Relaxed structures from a DFT study of these cases:
- MoCl5 adsorbed on a full inhibitor layer of p-toluidine (bound by toluidine → C7H8N* + ½ H2; 2.0 per nm²) on bare Mo(110)
- the reaction MoCl5 → MoCl4* + Cl* at a full inhibitor layer of p-toluidine (bound by toluidine → C7H8N* + ½ H2; 2.0 per nm²) on bare Mo(110)
- MoCl5 adsorbed on a full inhibitor layer of p-toluidine (bound by toluidine → C7H8N* + ½ H2; 2.0 per nm²), less one molecule per cell, on bare Mo(110)
- the reaction MoCl5 → MoCl4* + Cl* at a full inhibitor layer of p-toluidine (bound by toluidine → C7H8N* + ½ H2; 2.0 per nm²), less one molecule per cell, on bare Mo(110)

They can include metastable forms and reference structures, such as a clean host or a free molecule. Learned potentials proposed many of the starting structures, and made any amorphous part.

A slab (C14Cl5H16Mo89N2, net moment 0.6 μB), relaxed in r2SCAN+rVV10 with the first 44 atoms held:
126
Lattice="12.9631 0 0 -6.1003 11.8623 0 0 0 25" pbc="T T F"
Mo 6.482 0 6
Mo 9.15 0.539 6
Mo 11.819 1.078 6
Mo 1.525 1.618 6
Mo 4.194 2.157 6
Mo 6.863 2.696 6
Mo 9.532 3.235 6
Mo -0.762 3.774 6
Mo 1.906 4.314 6
Mo 4.575 4.853 6
Mo 7.244 5.392 6
Mo -3.05 5.931 6
Mo -0.381 6.47 6
Mo 2.288 7.01 6
Mo 4.957 7.549 6
Mo 7.625 8.088 6
Mo -2.669 8.627 6
Mo 0 9.166 6
Mo 2.669 9.706 6
Mo 5.338 10.245 6
Mo -4.957 10.784 6
Mo -2.288 11.323 6
Mo 0 0 8.223
Mo 2.669 0.539 8.223
Mo 5.338 1.078 8.223
Mo 8.007 1.618 8.223
Mo 10.676 2.157 8.223
Mo 0.381 2.696 8.223
Mo 3.05 3.235 8.223
Mo 5.719 3.774 8.223
Mo 8.388 4.314 8.223
Mo -1.906 4.853 8.223
Mo 0.763 5.392 8.223
Mo 3.431 5.931 8.223
Mo 6.1 6.47 8.223
Mo 8.769 7.01 8.223
Mo -1.525 7.549 8.223
Mo 1.144 8.088 8.223
Mo 3.813 8.627 8.223
Mo 6.482 9.166 8.223
Mo -3.813 9.706 8.223
Mo -1.144 10.245 8.223
Mo 1.525 10.784 8.223
Mo 4.194 11.323 8.223
Mo 6.469 0.002 10.441
Mo 9.145 0.537 10.444
Mo 1.523 1.624 10.447
Mo 6.876 2.705 10.449
Mo -0.774 3.77 10.413
Mo 7.613 8.095 10.437
Mo -2.29 11.302 10.429
Mo 11.812 1.093 10.452
Mo 4.191 2.142 10.454
Mo 9.549 3.243 10.461
Mo 1.896 4.304 10.471
Mo 4.578 4.838 10.455
Mo 7.239 5.414 10.465
Mo -3.046 5.945 10.463
Mo -0.385 6.452 10.476
Mo 2.306 6.996 10.469
Mo 4.96 7.541 10.471
Mo -2.675 8.631 10.474
Mo -0.005 9.16 10.473
Mo 2.659 9.682 10.472
Mo 5.327 10.235 10.476
Mo -4.949 10.78 10.461
Mo 5.337 1.044 12.539
Mo 10.687 2.186 12.544
Mo 2.683 0.545 12.639
Mo 8.002 1.621 12.621
Mo 5.734 3.706 12.598
Mo 0.703 5.3 12.593
Mo 3.439 5.944 12.604
Mo 6.088 6.463 12.595
Mo 6.44 9.183 12.604
Mo -3.829 9.739 12.589
Mo 1.5 10.767 12.556
Mo 4.167 11.347 12.624
Mo 12.915 0.006 12.674
Mo 0.39 2.698 12.682
Mo 3.11 3.239 12.65
Mo 8.38 4.279 12.678
Mo -1.91 4.881 12.701
Mo 8.737 7.057 12.659
Mo -1.523 7.595 12.689
Mo 1.17 8.052 12.723
Mo 3.832 8.622 12.738
Mo -1.173 10.249 12.669
C 7.352 3.474 14.557
Cl 1.803 6.133 14.604
C 6.118 10.797 14.575
C 7.946 5.915 14.685
C -4.459 11.563 14.682
Cl 2.496 11.807 14.696
C -0.215 1.365 14.803
C 2.112 2.11 14.779
H 6.312 3.777 14.813
C 9.739 4.182 14.823
C 8.337 4.52 14.818
C -2.646 6.56 14.805
Mo 1.565 9.463 14.796
H 6.473 9.781 14.844
C -5.877 11.852 14.814
C 2.604 0.763 14.853
C 0.721 2.458 14.895
N 3.058 3.158 14.909
C -2.203 5.193 14.912
C 8.937 6.949 14.872
N -1.665 7.563 14.928
H 7.575 2.5 14.999
H 6.919 6.151 14.994
H -4.146 10.562 15.003
H 5.131 10.958 15.009
H 11.725 1.545 15.122
H 9.99 3.172 15.14
Cl -0.663 10.68 15.074
Cl 3.798 8.631 15.231
H 3.929 2.868 15.333
H 2.691 4.005 15.336
H -1.998 8.446 15.302
H 3.542 0.566 15.357
H -0.816 7.302 15.432
H 8.673 7.864 15.39
H 0.453 3.35 15.45
H -1.293 4.994 15.469
Cl 0.769 8.351 16.785

A slab (C14H16Mo88N2), relaxed in r2SCAN+rVV10 with the first 44 atoms held:
120
Lattice="12.9631 0 0 -6.1003 11.8623 0 0 0 22.5" pbc="T T F"
Mo 6.482 0 6
Mo 9.15 0.539 6
Mo 11.819 1.078 6
Mo 1.525 1.618 6
Mo 4.194 2.157 6
Mo 6.863 2.696 6
Mo 9.532 3.235 6
Mo -0.762 3.774 6
Mo 1.906 4.314 6
Mo 4.575 4.853 6
Mo 7.244 5.392 6
Mo -3.05 5.931 6
Mo -0.381 6.47 6
Mo 2.288 7.01 6
Mo 4.957 7.549 6
Mo 7.625 8.088 6
Mo -2.669 8.627 6
Mo 0 9.166 6
Mo 2.669 9.706 6
Mo 5.338 10.245 6
Mo -4.957 10.784 6
Mo -2.288 11.323 6
Mo 0 0 8.223
Mo 2.669 0.539 8.223
Mo 5.338 1.078 8.223
Mo 8.007 1.618 8.223
Mo 10.676 2.157 8.223
Mo 0.381 2.696 8.223
Mo 3.05 3.235 8.223
Mo 5.719 3.774 8.223
Mo 8.388 4.314 8.223
Mo -1.906 4.853 8.223
Mo 0.763 5.392 8.223
Mo 3.431 5.931 8.223
Mo 6.1 6.47 8.223
Mo 8.769 7.01 8.223
Mo -1.525 7.549 8.223
Mo 1.144 8.088 8.223
Mo 3.813 8.627 8.223
Mo 6.482 9.166 8.223
Mo -3.813 9.706 8.223
Mo -1.144 10.245 8.223
Mo 1.525 10.784 8.223
Mo 4.194 11.323 8.223
Mo -0.767 3.773 10.433
Mo 2.291 7.005 10.449
Mo 7.607 8.087 10.444
Mo -2.288 11.312 10.431
Mo 0.381 11.86 10.446
Mo 9.134 0.522 10.462
Mo 11.81 1.094 10.464
Mo 1.531 1.627 10.459
Mo 4.184 2.149 10.453
Mo 6.873 2.694 10.46
Mo 9.553 3.228 10.468
Mo 1.888 4.31 10.473
Mo 4.568 4.839 10.454
Mo 7.245 5.404 10.454
Mo -3.048 5.941 10.466
Mo -0.387 6.458 10.472
Mo 4.961 7.535 10.456
Mo -2.689 8.62 10.472
Mo -0.009 9.164 10.453
Mo 2.666 9.701 10.457
Mo 5.335 10.245 10.468
Mo -4.94 10.779 10.457
Mo 5.33 1.022 12.573
Mo 7.96 1.581 12.625
Mo 10.658 2.136 12.565
Mo 5.729 3.699 12.604
Mo 0.781 5.409 12.589
Mo 3.433 5.944 12.591
Mo 6.077 6.466 12.595
Mo 1.16 8.082 12.596
Mo 3.761 8.578 12.606
Mo 6.416 9.155 12.6
Mo -3.829 9.724 12.584
Mo -1.136 10.259 12.568
Mo 1.528 10.763 12.622
Mo 4.159 11.262 12.628
Mo 2.689 0.543 12.673
Mo 0.383 2.704 12.673
Mo 3.106 3.272 12.693
Mo 8.382 4.292 12.669
Mo -1.891 4.872 12.678
Mo 8.751 7.039 12.675
Mo -1.489 7.608 12.683
Mo 6.829 11.851 12.661
C 7.452 3.354 14.512
C 5.95 10.841 14.492
C 8.015 5.804 14.724
C -4.603 11.559 14.7
C 0.082 0.012 14.797
C -0.317 1.403 14.752
C 2.034 2.094 14.799
H 6.415 3.589 14.83
C 9.833 4.101 14.762
C 8.421 4.413 14.808
C -2.587 6.492 14.793
H 6.238 9.819 14.818
C 2.488 0.734 14.886
H 7.735 2.35 14.881
C 0.647 2.466 14.891
C -2.128 5.13 14.892
C 8.989 6.857 14.889
N -1.616 7.515 14.94
H 4.929 11.065 14.859
N 2.998 3.126 14.951
H 6.987 6.027 15.024
H -4.317 10.542 14.993
H 11.621 1.603 15.059
H 10.099 3.092 15.072
H 3.416 0.51 15.399
H 3.867 2.822 15.37
H 0.384 3.361 15.445
H 2.645 3.976 15.373
H -0.743 7.216 15.356
H 8.713 7.767 15.411
H -1.962 8.373 15.35
H -1.224 4.929 15.457

A slab (C14Cl5H16Mo89N2), relaxed in r2SCAN+rVV10 with the first 44 atoms held:
126
Lattice="12.9631 0 0 -6.1003 11.8623 0 0 0 25" pbc="T T F"
Mo 6.482 0 6
Mo 9.15 0.539 6
Mo 11.819 1.078 6
Mo 1.525 1.618 6
Mo 4.194 2.157 6
Mo 6.863 2.696 6
Mo 9.532 3.235 6
Mo -0.762 3.774 6
Mo 1.906 4.314 6
Mo 4.575 4.853 6
Mo 7.244 5.392 6
Mo -3.05 5.931 6
Mo -0.381 6.47 6
Mo 2.288 7.01 6
Mo 4.957 7.549 6
Mo 7.625 8.088 6
Mo -2.669 8.627 6
Mo 0 9.166 6
Mo 2.669 9.706 6
Mo 5.338 10.245 6
Mo -4.957 10.784 6
Mo -2.288 11.323 6
Mo 0 0 8.223
Mo 2.669 0.539 8.223
Mo 5.338 1.078 8.223
Mo 8.007 1.618 8.223
Mo 10.676 2.157 8.223
Mo 0.381 2.696 8.223
Mo 3.05 3.235 8.223
Mo 5.719 3.774 8.223
Mo 8.388 4.314 8.223
Mo -1.906 4.853 8.223
Mo 0.763 5.392 8.223
Mo 3.431 5.931 8.223
Mo 6.1 6.47 8.223
Mo 8.769 7.01 8.223
Mo -1.525 7.549 8.223
Mo 1.144 8.088 8.223
Mo 3.813 8.627 8.223
Mo 6.482 9.166 8.223
Mo -3.813 9.706 8.223
Mo -1.144 10.245 8.223
Mo 1.525 10.784 8.223
Mo 4.194 11.323 8.223
Mo 6.451 0.013 10.426
Mo 4.175 2.164 10.429
Mo -0.758 3.763 10.422
Mo 4.583 4.841 10.44
Mo 7.255 5.397 10.439
Mo 9.137 0.53 10.456
Mo 11.816 1.088 10.455
Mo 1.521 1.616 10.455
Mo 6.871 2.7 10.454
Mo 9.556 3.234 10.455
Mo 1.893 4.307 10.466
Mo -3.048 5.943 10.453
Mo -0.39 6.459 10.46
Mo 2.296 7.007 10.471
Mo 4.977 7.541 10.467
Mo 7.604 8.083 10.465
Mo -2.691 8.621 10.454
Mo -0.011 9.168 10.466
Mo 2.67 9.714 10.458
Mo 5.346 10.236 10.513
Mo -4.962 10.776 10.473
Mo -2.284 11.317 10.45
Mo 2.714 0.501 12.64
Mo 5.367 1.062 12.572
Mo 7.996 1.672 12.571
Mo 10.665 2.194 12.565
Mo 3.112 3.257 12.631
Mo 5.734 3.719 12.578
Mo 0.729 5.318 12.591
Mo 3.389 5.924 12.59
Mo 6.021 6.453 12.566
Mo 1.185 8.011 12.64
Mo -3.8 9.715 12.567
Mo -1.199 10.192 12.594
Mo 0.418 2.66 12.696
Mo 8.368 4.337 12.679
Mo -1.857 4.843 12.658
Mo 8.799 7 12.679
Mo -1.494 7.582 12.665
Mo 3.775 8.731 12.73
Mo 6.508 9.191 12.712
Mo 1.501 10.754 12.657
Mo 4.156 11.462 12.704
Mo 6.845 11.839 12.71
Mo 2.629 9.887 14.548
C 7.615 3.283 14.562
Cl 5.427 7.819 14.599
Cl -0.295 11.433 14.573
C 10.016 4.03 14.733
Cl 1.693 6.27 14.652
C 6.879 10.592 14.718
C 0.1 1.242 14.838
C 2.278 2.325 14.819
C 8.6 4.329 14.829
C 8.183 5.709 14.809
C -2.442 6.445 14.797
C -5.329 11.824 14.835
C 2.962 1.073 14.903
H 7.923 2.266 14.869
C 0.854 2.474 14.913
N 3.098 3.465 14.899
H 6.603 3.5 14.939
C -1.975 5.087 14.878
C 9.127 6.795 14.903
N -1.481 7.481 14.921
C -3.891 11.74 14.873
H 10.314 3.027 15.049
H 7.503 9.724 14.965
H 7.164 5.907 15.119
H 12.048 1.255 15.21
H 2.637 4.31 15.222
H 5.932 10.566 15.242
H 3.977 1.075 15.271
H -0.591 7.21 15.331
H -3.442 10.829 15.256
Cl 3.864 11.827 15.276
H 3.985 3.309 15.36
H -1.032 4.895 15.374
H -1.826 8.323 15.365
H 0.463 3.304 15.493
H 8.853 7.681 15.468
Cl 1.401 9.016 16.397
